Relaxed structures from a DFT study of a Si dangling bond (backed by three C) near the interface of Al2O3 on 4H-SiC(0001)

They can include metastable forms and reference structures, such as a clean host or a free molecule. Learned potentials proposed many of the starting structures, and made any amorphous part.

A reaction's end (Al50C75H5O81Si75, charge +1), relaxed in r2SCAN:
286
Lattice="11.0974 0 0 -0.4268 11.0892 0 0.2194 0.2714 24.2736" pbc="T T T"
C 8.17 0.786 0.119
C 10.318 3.069 0.218
C 7.307 3.736 0.209
C 4.274 4.428 0.171
C 6.476 6.645 0.22
C 0.431 8.197 0.203
C 5.577 9.618 0.175
C 0.05 0.079 0.29
C 5.167 1.506 0.31
C 3.422 7.502 0.277
C 8.67 8.903 0.256
C 2.581 10.466 0.283
C 2.206 2.325 0.373
C 1.284 5.225 0.371
C 9.452 5.969 0.423
Si 6.477 0.255 0.796
Si 8.598 2.51 0.785
Si 5.6 3.26 0.834
Si 4.732 6.178 0.758
Si 6.883 8.39 0.783
Si 8.992 10.672 0.849
Si 0.451 1.83 0.878
Si 7.723 5.439 0.895
Si 1.695 7.005 0.861
Si 3.916 9.197 0.896
Si 0.866 9.886 0.879
Si 3.484 1.062 0.977
Si 2.63 4.045 0.995
Si 10.697 4.73 1.046
Si 9.907 7.689 0.981
C 6.463 0.289 2.721
C 8.594 2.513 2.722
C 5.597 3.261 2.746
C 4.73 6.217 2.703
C 6.9 8.431 2.709
C 3.467 1.051 2.824
C 0.486 1.795 2.776
C 2.612 4.017 2.844
C 7.726 5.463 2.785
C 1.744 6.959 2.773
C 9.876 7.698 2.838
C 3.885 9.196 2.774
C 0.908 9.917 2.774
C 9.017 10.66 2.751
C 10.712 4.733 2.879
Si 5.18 7.94 3.349
Si 1.75 0.55 3.412
Si 9.863 1.295 3.388
Si 6.887 2.021 3.357
Si 3.907 2.781 3.427
Si 8.991 4.226 3.424
Si 6.012 4.988 3.379
Si 3.041 5.752 3.407
Si 8.155 7.196 3.398
Si 2.181 8.684 3.404
Si 10.294 9.433 3.411
Si 7.311 10.156 3.368
Si 4.339 10.903 3.405
Si 0.905 3.503 3.454
Si 0.054 6.47 3.454
C 1.756 0.55 5.305
C 9.867 1.296 5.293
C 6.88 2.026 5.272
C 3.899 2.772 5.315
C 0.908 3.504 5.334
C 9.005 4.239 5.314
C 6.017 4.991 5.286
C 3.041 5.737 5.308
C 0.054 6.466 5.335
C 8.156 7.205 5.295
C 5.175 7.944 5.269
C 2.185 8.682 5.303
C 10.296 9.434 5.303
C 7.308 10.159 5.274
C 4.324 10.903 5.298
Si 6.458 0.301 5.907
Si 3.466 1.043 5.921
Si 0.477 1.778 5.934
Si 8.578 2.517 5.922
Si 5.611 3.263 5.909
Si 2.617 4.005 5.929
Si 10.717 4.737 5.94
Si 7.729 5.48 5.911
Si 4.749 6.226 5.909
Si 1.76 6.961 5.935
Si 9.864 7.707 5.923
Si 6.879 8.441 5.904
Si 3.896 9.177 5.911
Si 0.906 9.914 5.927
Si 9.011 10.661 5.914
C 6.449 0.3 7.798
C 3.466 1.045 7.81
C 0.482 1.777 7.822
C 8.573 2.521 7.816
C 5.614 3.268 7.807
C 2.615 4.002 7.824
C 10.72 4.736 7.826
C 7.742 5.485 7.801
C 4.751 6.226 7.824
C 1.758 6.951 7.829
C 9.865 7.709 7.806
C 6.877 8.445 7.8
C 3.892 9.181 7.816
C 0.91 9.906 7.817
C 9.009 10.662 7.805
Si 8.144 0.792 8.439
Si 5.178 1.538 8.426
Si 2.191 2.273 8.448
Si 10.285 3.002 8.439
Si 4.325 4.479 8.411
Si 9.446 5.989 8.442
Si 6.486 6.721 8.414
Si 3.453 7.467 8.423
Si 8.584 8.939 8.438
Si 10.725 11.134 8.438
Si 7.316 3.776 8.454
Si 1.327 5.224 8.459
Si 0.472 8.182 8.451
Si 5.601 9.671 8.453
Si 2.609 10.417 8.452
C 8.122 0.786 10.337
C 5.176 1.558 10.301
C 10.272 2.989 10.323
C 9.455 6.004 10.316
C 6.486 6.715 10.325
C 0.485 8.163 10.349
C 8.575 8.942 10.321
C 10.732 11.118 10.326
C 2.202 2.285 10.362
C 7.32 3.8 10.374
C 4.326 4.487 10.352
C 1.325 5.208 10.367
C 3.453 7.453 10.365
C 5.591 9.664 10.362
C 2.612 10.423 10.361
Si 4.776 6.231 10.617
Si 0.475 1.764 10.912
Si 8.557 2.504 10.906
Si 5.632 3.258 10.943
Si 10.683 4.727 10.949
Si 9 10.663 10.917
Si 6.411 0.305 10.984
Si 3.489 1.067 10.965
Si 2.603 4.005 10.964
Si 7.798 5.532 11.036
Si 1.734 6.915 10.98
Si 9.856 7.724 10.968
Si 6.88 8.447 10.999
Si 3.89 9.19 10.969
Si 0.908 9.882 10.961
H 0.51 1.723 12.386
O 10.571 4.678 12.532
O 6.185 0.359 12.613
O 3.628 1.149 12.639
O 8.425 2.451 12.564
O 5.585 3.208 12.611
O 2.77 4.033 12.639
O 1.841 6.871 12.637
O 9.739 7.899 12.62
O 6.882 8.264 12.595
O 3.788 9.252 12.616
O 0.89 9.671 12.602
O 9.068 10.738 12.551
O 7.975 5.716 12.661
H 4.977 5.897 12.765
H 5.005 6.66 12.784
Al 4.26 10.832 13.493
Al 3.967 2.873 13.595
Al 8.115 7.438 13.567
Al 9.354 4.111 13.675
Al 1.979 8.487 13.705
Al 10.17 9.44 13.707
Al 9.568 1.049 13.762
Al 6.9 2.362 13.763
Al 2.512 5.418 13.97
O 10.325 2.628 14.134
O 10.508 11.136 14.396
O 7.962 1.032 14.608
O 5.129 1.931 14.639
O 7.729 3.779 14.589
O 8.687 8.922 14.616
O 2.71 10.152 14.592
O 3.92 4.397 14.739
O 2.868 7.085 14.735
O 2.061 1.739 14.841
O 0.452 8.736 14.783
Al 1.118 11.107 14.878
O 1.237 4.57 14.976
O 9.749 5.251 15.045
Al 0.698 2.823 15.063
O 5.165 10.442 15.127
O 7.604 6.829 15.231
Al 7.927 5.146 15.736
Al 6.688 11.179 15.783
Al 0.107 5.513 16.004
Al 3.831 9.618 16.069
Al 8.139 8.392 16.227
Al 4.746 1.396 16.267
Al 4.441 4.412 16.43
Al 2.837 7.173 16.501
O 10.96 2.397 16.629
O 0.974 6.897 16.646
Al 0.369 8.625 16.616
O 0.596 10.712 16.607
O 6.237 4.393 16.754
O 4.53 8.004 16.821
O 2.31 8.897 16.839
O 6.408 1.391 16.892
O 7.366 10.016 16.902
O 3.476 11.13 17.011
O 4.056 2.792 17.144
O 9.698 8.465 17.148
O 8.893 5.075 17.313
O 3.251 5.544 17.27
Al 0.236 0.965 17.586
O 0.34 4.709 17.647
Al 6.853 2.955 17.7
O 7.288 7.445 17.71
Al 10.038 3.573 17.758
Al 1.925 10.46 17.849
O 8.533 2.632 18.095
Al 5.626 7.779 18.207
O 1.858 1.116 18.376
Al 1.874 5.182 18.419
Al 8.644 6.486 18.363
O 9.657 11.214 18.541
Al 3.286 2.134 18.594
O 0.579 9.08 18.605
Al 7.117 10.311 18.687
O 5.538 9.483 18.883
Al 9.895 9.091 18.981
O 10.652 2.59 19.214
O 2.381 3.573 19.21
O 2.695 10.006 19.342
Al 9.148 1.455 19.402
O 6.159 3.463 19.355
O 9.825 7.247 19.42
O 4.606 1.19 19.471
O 5.356 6.461 19.513
O 7.369 0.813 19.55
O 8.178 9.295 19.611
O 1.69 6.45 19.68
Al 4.306 10.471 19.674
O 8.134 5.511 19.762
Al 1.779 8.43 19.828
Al 6.473 5.119 19.944
Al 1.017 2.84 20.114
Al 5.922 2.048 20.454
O 3.379 8.138 20.603
Al 9.435 6.29 20.922
O 10.202 9.705 20.939
O 1.523 1.367 21.037
Al 4.422 6.897 21.059
O 9.622 1.166 21.198
O 0.671 4.186 21.179
Al 1.505 5.818 21.426
Al 8.515 9.185 21.406
O 4.513 10.334 21.436
Al 11.16 0.262 21.486
O 1.364 9.103 21.514
O 4.425 2.558 21.599
O 3.42 5.473 21.598
O 11.025 6.849 21.734
O 8.283 7.396 21.713
O 7.207 2.34 21.788
O 6.443 5.146 21.781
O 5.728 7.883 21.852
O 9.249 4.692 22.014
Al 3.024 9.335 22.04
O 7.271 10.363 21.965
Al 2.987 1.441 22.124
Al 8.263 0.944 22.378
Al 7.658 3.958 22.515
Al -0.004 8.525 22.526
Al 5.755 9.602 22.482
Al 3.939 4.067 22.61
Al 6.883 6.786 22.565
Al 10.843 4.2 22.73
O 2.756 10.961 23.034
O 0.39 0.356 23.14
O 3.514 8.04 23.122
O 9.369 9.151 23.114
O 2.604 2.819 23.172
O 1.228 5.253 23.216
H 5.361 1.77 23.49
H 9.724 6.288 23.608

A reaction's end (Al50C75H5O81Si75, charge +1), relaxed in r2SCAN:
286
Lattice="11.0974 0 0 -0.4268 11.0892 0 0.2194 0.2714 24.2736" pbc="T T T"
C 8.166 0.786 0.121
C 10.314 3.068 0.22
C 7.302 3.735 0.212
C 4.269 4.427 0.174
C 6.472 6.645 0.223
C 0.426 8.195 0.205
C 5.574 9.617 0.178
C 0.046 0.078 0.292
C 5.163 1.506 0.313
C 3.418 7.501 0.279
C 8.665 8.902 0.258
C 2.577 10.465 0.284
C 2.202 2.325 0.375
C 1.28 5.224 0.375
C 9.447 5.968 0.426
Si 6.473 0.254 0.799
Si 8.594 2.51 0.787
Si 5.596 3.26 0.838
Si 4.728 6.178 0.761
Si 6.879 8.389 0.786
Si 0.446 1.829 0.879
Si 7.718 5.438 0.899
Si 1.691 7.004 0.863
Si 3.912 9.196 0.898
Si 0.861 9.885 0.88
Si 8.988 10.671 0.851
Si 3.48 1.061 0.979
Si 2.626 4.044 0.998
Si 10.692 4.728 1.049
Si 9.902 7.688 0.983
C 6.458 0.288 2.724
C 8.588 2.514 2.726
C 5.591 3.261 2.749
C 4.725 6.216 2.707
C 6.895 8.429 2.714
C 3.462 1.049 2.825
C 0.48 1.794 2.777
C 2.607 4.016 2.847
C 7.72 5.463 2.79
C 1.739 6.957 2.775
C 9.869 7.697 2.842
C 3.88 9.194 2.776
C 0.903 9.915 2.775
C 9.011 10.659 2.754
C 10.704 4.731 2.883
Si 1.745 0.549 3.412
Si 9.858 1.295 3.388
Si 6.881 2.02 3.359
Si 3.902 2.78 3.43
Si 8.983 4.228 3.432
Si 6.007 4.988 3.385
Si 3.037 5.751 3.412
Si 8.148 7.195 3.403
Si 5.175 7.938 3.354
Si 2.176 8.682 3.406
Si 10.288 9.432 3.412
Si 7.305 10.153 3.372
Si 4.333 10.902 3.407
Si 0.898 3.502 3.455
Si 0.049 6.469 3.456
C 1.75 0.549 5.305
C 9.86 1.297 5.293
C 6.873 2.025 5.274
C 3.892 2.771 5.317
C 0.901 3.504 5.334
C 8.992 4.244 5.328
C 6.01 4.991 5.293
C 3.037 5.736 5.314
C 0.048 6.465 5.335
C 8.148 7.204 5.304
C 5.168 7.941 5.274
C 2.18 8.68 5.304
C 10.29 9.432 5.304
C 7.301 10.155 5.281
C 4.318 10.9 5.298
Si 6.451 0.301 5.906
Si 3.46 1.041 5.921
Si 0.471 1.777 5.932
Si 8.57 2.517 5.923
Si 5.603 3.262 5.914
Si 2.61 4.004 5.932
Si 10.71 4.736 5.942
Si 7.713 5.485 5.93
Si 4.743 6.224 5.923
Si 1.754 6.958 5.94
Si 9.86 7.704 5.922
Si 6.869 8.435 5.912
Si 3.889 9.174 5.915
Si 0.901 9.912 5.926
Si 9.006 10.661 5.911
C 6.442 0.3 7.796
C 3.46 1.042 7.809
C 0.475 1.775 7.819
C 8.566 2.521 7.817
C 5.606 3.267 7.808
C 2.608 3.999 7.821
C 10.71 4.734 7.828
C 7.717 5.498 7.84
C 4.743 6.225 7.837
C 1.752 6.947 7.828
C 9.86 7.706 7.805
C 6.867 8.44 7.823
C 3.885 9.175 7.817
C 0.905 9.903 7.816
C 9.005 10.663 7.8
Si 8.138 0.791 8.435
Si 5.17 1.539 8.423
Si 2.186 2.271 8.445
Si 10.28 2.999 8.438
Si 4.316 4.481 8.433
Si 9.44 5.987 8.445
Si 6.441 6.73 8.446
Si 3.449 7.455 8.448
Si 0.47 8.177 8.448
Si 8.586 8.941 8.424
Si 5.587 9.676 8.445
Si 10.723 11.133 8.432
Si 7.304 3.769 8.46
Si 1.323 5.221 8.459
Si 2.605 10.412 8.451
C 8.12 0.778 10.334
C 5.17 1.55 10.297
C 10.269 2.981 10.322
C 4.305 4.451 10.329
C 9.46 5.998 10.316
C 3.438 7.444 10.348
C 0.476 8.16 10.344
C 8.599 8.952 10.306
C 10.735 11.116 10.319
C 2.192 2.267 10.358
C 7.317 3.779 10.38
C 1.324 5.199 10.37
C 6.446 6.672 10.416
C 5.581 9.669 10.355
C 2.611 10.414 10.36
Si 0.474 1.758 10.91
Si 8.559 2.491 10.909
Si 5.613 3.252 10.942
Si 10.691 4.716 10.949
Si 4.649 6.16 10.924
Si 9.016 10.678 10.914
Si 6.401 0.316 10.982
Si 3.483 1.056 10.964
Si 2.601 3.98 10.961
Si 7.831 5.479 11.041
Si 1.731 6.916 10.976
Si 9.864 7.715 10.969
Si 6.93 8.577 10.981
Si 3.874 9.163 10.97
Si 0.907 9.875 10.959
H 6.344 6.973 11.507
H 0.503 1.713 12.384
H 4.684 6.166 12.417
O 10.557 4.671 12.53
O 9.07 10.733 12.546
O 6.185 0.343 12.609
O 3.629 1.141 12.638
O 8.436 2.434 12.568
O 5.593 3.188 12.608
O 2.761 4.007 12.637
O 1.825 6.869 12.635
O 9.743 7.895 12.617
O 6.919 8.287 12.567
O 3.781 9.249 12.616
O 0.885 9.666 12.6
O 7.972 5.727 12.658
Al 4.255 10.825 13.491
Al 3.98 2.877 13.589
Al 8.136 7.435 13.573
Al 9.374 4.092 13.695
Al 1.99 8.476 13.701
Al 10.186 9.436 13.706
Al 9.573 1.044 13.764
Al 6.903 2.361 13.765
Al 2.548 5.42 13.95
O 10.342 2.617 14.14
O 10.513 11.129 14.394
O 7.965 1.027 14.609
O 5.136 1.929 14.639
O 7.743 3.775 14.587
O 8.694 8.92 14.611
O 2.713 10.148 14.592
O 3.93 4.389 14.736
O 2.875 7.085 14.732
O 0.459 8.731 14.783
O 2.07 1.729 14.853
Al 1.123 11.101 14.881
O 1.256 4.57 14.966
Al 0.718 2.823 15.068
O 9.762 5.243 15.052
O 5.169 10.437 15.124
O 7.618 6.827 15.229
Al 7.929 5.142 15.738
Al 6.686 11.178 15.784
Al 0.129 5.509 15.995
Al 3.835 9.614 16.067
Al 8.146 8.392 16.228
Al 4.745 1.397 16.266
Al 4.446 4.41 16.425
Al 2.845 7.17 16.496
O 10.97 2.397 16.631
O 0.983 6.895 16.647
Al 0.376 8.622 16.617
O 0.599 10.706 16.608
O 6.243 4.389 16.748
O 4.535 8.003 16.822
O 2.316 8.894 16.84
O 6.407 1.388 16.892
O 7.369 10.015 16.901
O 3.48 11.127 17.01
O 4.059 2.792 17.145
O 9.704 8.466 17.147
O 8.89 5.071 17.316
O 3.257 5.542 17.269
Al 0.241 0.962 17.583
O 0.345 4.709 17.642
Al 6.856 2.953 17.699
O 7.291 7.444 17.708
Al 10.041 3.574 17.755
Al 1.93 10.458 17.849
O 8.536 2.628 18.087
Al 5.629 7.779 18.208
O 1.861 1.114 18.375
Al 1.878 5.183 18.418
Al 8.644 6.481 18.364
O 9.662 11.217 18.543
Al 3.287 2.135 18.595
O 0.581 9.077 18.607
Al 7.119 10.312 18.687
O 5.541 9.483 18.884
Al 9.898 9.086 18.982
O 10.648 2.599 19.219
O 2.381 3.573 19.21
O 2.696 10.005 19.344
Al 9.151 1.457 19.401
O 6.162 3.462 19.355
O 9.825 7.244 19.42
O 7.371 0.814 19.549
O 4.607 1.19 19.472
O 5.358 6.461 19.514
O 8.181 9.296 19.611
O 1.691 6.449 19.681
Al 4.308 10.47 19.676
O 8.134 5.509 19.765
Al 1.781 8.428 19.829
Al 6.473 5.118 19.946
Al 1.016 2.842 20.116
Al 5.921 2.049 20.455
O 3.382 8.138 20.604
Al 9.434 6.289 20.924
O 10.202 9.702 20.943
O 1.521 1.367 21.038
Al 4.423 6.895 21.06
O 9.62 1.165 21.199
O 0.671 4.186 21.182
Al 1.504 5.818 21.428
Al 8.514 9.185 21.408
O 4.512 10.334 21.438
Al 11.158 0.262 21.486
O 1.364 9.099 21.515
O 4.423 2.558 21.6
O 3.419 5.473 21.6
O 11.023 6.848 21.736
O 8.281 7.395 21.713
O 7.206 2.34 21.79
O 6.442 5.146 21.783
O 5.727 7.882 21.855
O 9.247 4.691 22.016
Al 3.023 9.334 22.041
O 7.269 10.363 21.966
Al 2.986 1.441 22.125
Al 8.262 0.944 22.379
Al 7.656 3.957 22.518
Al -0.006 8.525 22.526
Al 5.754 9.602 22.485
Al 3.937 4.066 22.612
Al 6.881 6.786 22.568
Al 10.841 4.2 22.732
O 2.753 10.96 23.035
O 0.386 0.353 23.141
O 3.512 8.039 23.124
O 9.364 9.149 23.117
O 2.601 2.818 23.173
O 1.225 5.253 23.22
H 5.357 1.77 23.493
H 9.718 6.286 23.612

A reaction's end (Al50C75H5O81Si75, charge +1), relaxed in r2SCAN:
286
Lattice="11.0974 0 0 -0.4268 11.0892 0 0.2194 0.2714 24.2736" pbc="T T T"
C 8.167 0.782 0.117
C 10.315 3.066 0.221
C 7.303 3.731 0.208
C 4.27 4.424 0.169
C 6.473 6.641 0.219
C 0.429 8.193 0.201
C 5.573 9.614 0.174
C 0.048 0.076 0.287
C 5.163 1.504 0.309
C 3.419 7.498 0.278
C 8.667 8.899 0.254
C 2.578 10.462 0.284
C 2.202 2.322 0.373
C 1.281 5.222 0.374
C 9.45 5.965 0.422
Si 6.473 0.252 0.796
Si 8.595 2.507 0.786
Si 5.597 3.257 0.836
Si 4.729 6.175 0.761
Si 6.88 8.387 0.783
Si 8.99 10.669 0.848
Si 0.448 1.826 0.879
Si 7.72 5.436 0.895
Si 1.693 7.002 0.864
Si 3.913 9.194 0.898
Si 0.863 9.883 0.879
Si 3.481 1.059 0.978
Si 2.627 4.042 0.996
Si 10.695 4.727 1.05
Si 9.905 7.686 0.981
C 6.461 0.289 2.719
C 8.592 2.513 2.721
C 5.594 3.261 2.745
C 4.727 6.216 2.703
C 6.898 8.43 2.707
C 9.016 10.659 2.749
C 3.465 1.05 2.823
C 0.484 1.795 2.776
C 2.61 4.016 2.844
C 7.724 5.462 2.784
C 1.742 6.959 2.773
C 9.874 7.697 2.837
C 3.882 9.195 2.773
C 0.906 9.916 2.772
C 10.71 4.733 2.881
Si 1.748 0.549 3.412
Si 9.861 1.295 3.387
Si 6.884 2.022 3.356
Si 3.905 2.782 3.43
Si 8.988 4.227 3.426
Si 6.01 4.988 3.381
Si 3.039 5.752 3.41
Si 8.153 7.195 3.398
Si 5.178 7.939 3.35
Si 2.179 8.683 3.406
Si 10.292 9.433 3.411
Si 7.31 10.155 3.367
Si 4.336 10.903 3.405
Si 0.903 3.503 3.456
Si 0.054 6.471 3.456
C 1.755 0.551 5.304
C 9.865 1.299 5.292
C 6.878 2.031 5.269
C 3.897 2.775 5.317
C 0.908 3.506 5.334
C 9.003 4.244 5.315
C 6.014 4.995 5.285
C 3.039 5.739 5.307
C 0.055 6.469 5.335
C 8.155 7.206 5.295
C 5.173 7.946 5.266
C 2.185 8.684 5.304
C 10.296 9.435 5.302
C 7.307 10.161 5.272
C 4.323 10.904 5.295
Si 6.458 0.307 5.899
Si 3.466 1.044 5.921
Si 0.476 1.779 5.932
Si 8.576 2.522 5.92
Si 5.608 3.27 5.913
Si 2.617 4.01 5.935
Si 10.717 4.74 5.94
Si 7.724 5.483 5.916
Si 4.745 6.229 5.918
Si 1.762 6.962 5.944
Si 9.864 7.707 5.92
Si 6.876 8.44 5.902
Si 3.895 9.177 5.914
Si 0.907 9.915 5.928
Si 9.011 10.662 5.91
C 6.452 0.313 7.787
C 3.465 1.047 7.81
C 0.482 1.778 7.82
C 8.575 2.528 7.814
C 5.611 3.279 7.807
C 2.617 4.01 7.826
C 10.719 4.742 7.826
C 7.733 5.492 7.806
C 4.744 6.232 7.816
C 1.763 6.956 7.835
C 9.866 7.71 7.804
C 6.874 8.445 7.797
C 3.893 9.183 7.816
C 0.911 9.908 7.819
C 9.012 10.665 7.803
Si 8.148 0.8 8.426
Si 5.178 1.551 8.416
Si 2.193 2.283 8.442
Si 10.289 3.008 8.432
Si 4.327 4.503 8.441
Si 9.44 5.989 8.438
Si 6.455 6.717 8.432
Si 0.476 8.182 8.45
Si 8.583 8.938 8.42
Si 5.602 9.685 8.426
Si 10.729 11.136 8.437
Si 7.312 3.783 8.455
Si 1.33 5.23 8.463
Si 3.467 7.463 8.46
Si 2.612 10.416 8.453
C 8.137 0.799 10.324
C 5.177 1.566 10.291
C 10.281 2.995 10.315
C 4.327 4.502 10.347
C 9.45 6.005 10.314
C 6.457 6.727 10.329
C 0.477 8.166 10.35
C 8.577 8.943 10.319
C 5.606 9.697 10.335
C 10.736 11.117 10.332
C 2.2 2.289 10.352
C 7.32 3.809 10.387
C 1.325 5.216 10.379
C 3.46 7.472 10.374
C 2.613 10.425 10.371
Si 3.486 1.072 10.942
Si 0.482 1.769 10.905
Si 8.572 2.516 10.893
Si 5.616 3.277 10.939
Si 10.681 4.731 10.949
Si 4.754 6.234 10.947
Si 6.87 8.452 10.866
Si 9.005 10.67 10.909
Si 6.428 0.342 10.962
Si 2.621 4.011 10.953
Si 7.774 5.56 11.021
Si 1.751 6.933 10.976
Si 9.858 7.715 10.953
Si 3.911 9.204 10.965
Si 0.912 9.875 10.97
H 0.511 1.726 12.38
H 4.755 6.218 12.443
O 10.516 4.667 12.532
O 9.057 10.709 12.549
O 6.255 0.453 12.612
O 3.62 1.159 12.614
O 8.472 2.421 12.559
O 5.595 3.179 12.616
O 2.766 4.013 12.639
O 7.91 5.804 12.642
O 1.813 6.875 12.643
O 9.704 7.892 12.612
O 6.868 8.353 12.592
O 4.018 9.344 12.603
O 0.885 9.636 12.617
H 6.057 8.699 13.004
Al 4.288 10.936 13.502
Al 3.984 2.867 13.566
Al 8.172 7.362 13.6
Al 6.92 2.277 13.685
Al 9.38 4.024 13.701
Al 10.143 9.417 13.705
Al 9.58 1.016 13.761
Al 1.882 8.411 13.757
Al 2.547 5.385 13.955
O 10.359 2.577 14.151
O 10.505 11.089 14.397
O 7.977 0.993 14.612
O 5.06 1.789 14.596
O 7.731 3.729 14.557
O 8.645 8.885 14.609
O 2.685 10.086 14.563
O 3.932 4.347 14.747
O 2.847 7.048 14.745
O 0.383 8.657 14.796
O 2.063 1.693 14.867
Al 1.12 11.075 14.87
O 1.251 4.542 14.974
O 9.747 5.204 15.048
Al 0.724 2.794 15.087
O 5.199 10.357 15.088
O 7.601 6.786 15.236
Al 7.908 5.088 15.728
Al 6.677 11.157 15.785
Al 0.114 5.479 15.998
Al 3.829 9.57 16.02
Al 8.123 8.366 16.243
Al 4.711 1.383 16.268
Al 4.435 4.389 16.437
Al 2.832 7.14 16.509
O 10.966 2.366 16.641
Al 0.355 8.588 16.636
O 0.592 10.665 16.596
O 6.235 4.354 16.737
O 0.969 6.861 16.664
O 4.527 7.967 16.81
O 2.305 8.861 16.822
O 6.381 1.373 16.868
O 7.359 9.997 16.907
O 3.48 11.081 16.969
O 9.683 8.44 17.149
O 4.041 2.772 17.151
O 8.871 5.037 17.311
O 3.246 5.514 17.277
Al 0.24 0.921 17.575
O 0.327 4.68 17.642
Al 6.846 2.922 17.698
O 7.276 7.419 17.709
Al 10.028 3.543 17.758
Al 1.938 10.428 17.823
O 8.526 2.59 18.075
Al 5.613 7.754 18.208
O 1.865 1.078 18.352
Al 1.857 5.164 18.419
Al 8.632 6.452 18.36
O 9.661 11.193 18.543
Al 3.268 2.118 18.608
O 0.57 9.045 18.598
Al 7.106 10.286 18.692
O 5.529 9.457 18.881
Al 9.888 9.063 18.989
O 10.628 2.587 19.231
O 2.358 3.552 19.211
O 6.151 3.442 19.348
O 2.695 9.974 19.319
Al 9.143 1.43 19.399
O 9.815 7.218 19.414
O 7.358 0.792 19.54
O 4.596 1.168 19.462
O 5.345 6.44 19.513
O 8.171 9.272 19.612
O 1.683 6.433 19.678
Al 4.299 10.448 19.672
O 8.122 5.488 19.764
Al 1.773 8.412 19.828
Al 6.462 5.098 19.948
Al 0.993 2.835 20.128
Al 5.909 2.031 20.455
O 3.368 8.12 20.609
Al 9.429 6.273 20.923
O 10.195 9.684 20.932
O 1.515 1.354 21.027
Al 4.416 6.883 21.064
O 9.612 1.139 21.195
O 0.661 4.182 21.186
Al 1.502 5.809 21.43
Al 8.507 9.171 21.41
O 4.505 10.318 21.432
Al 11.154 0.242 21.483
O 1.357 9.103 21.509
O 4.414 2.543 21.591
O 3.413 5.459 21.596
O 11.021 6.842 21.729
O 8.278 7.382 21.713
O 7.201 2.326 21.782
O 6.434 5.131 21.782
O 5.724 7.87 21.848
O 9.242 4.683 22.014
Al 3.016 9.325 22.044
O 7.261 10.35 21.962
Al 2.973 1.431 22.126
Al 8.256 0.931 22.38
Al 7.652 3.945 22.517
Al -0.007 8.515 22.526
Al 5.746 9.589 22.484
Al 3.935 4.056 22.612
Al 6.877 6.774 22.567
Al 10.835 4.2 22.739
O 2.753 10.954 23.032
O 0.392 0.357 23.135
O 3.513 8.032 23.122
O 9.365 9.147 23.111
O 2.597 2.814 23.169
O 1.223 5.253 23.218
H 5.357 1.766 23.488
H 9.722 6.285 23.608
